Relaxed crystal structures

ScPd6In8 (R-3), relaxed in r2SCAN:
{"group": "R-3", "cell": {"a": 7.914, "c": 16.581}, "sites": [["Sc", "3a", 0, 0, 0], ["Pd", "18f", 0.0001, 0.3324, 0.9506], ["In", "6c", 0, 0, 0.3328], ["In", "18f", 0.0028, 0.327, 0.1187]]}

CsAu2In2 (C2/m), relaxed in r2SCAN:
{"group": "C2/m", "cell": {"a": 12.354, "b": 4.811, "c": 5.295, "beta": 107.6}, "sites": [["Cs", "2a", 0, 0, 0], ["Au", "4i", 0.2532, 0, 0.8376], ["In", "4i", 0.3418, 0, 0.4062]]}

CsAu2In2 (I4/mmm), relaxed in r2SCAN:
{"group": "I4/mmm", "cell": {"a": 4.908, "c": 11.772}, "sites": [["Cs", "2a", 0, 0, 0], ["In", "4d", 0, 0.5, 0.25], ["Au", "4e", 0, 0, 0.376]]}
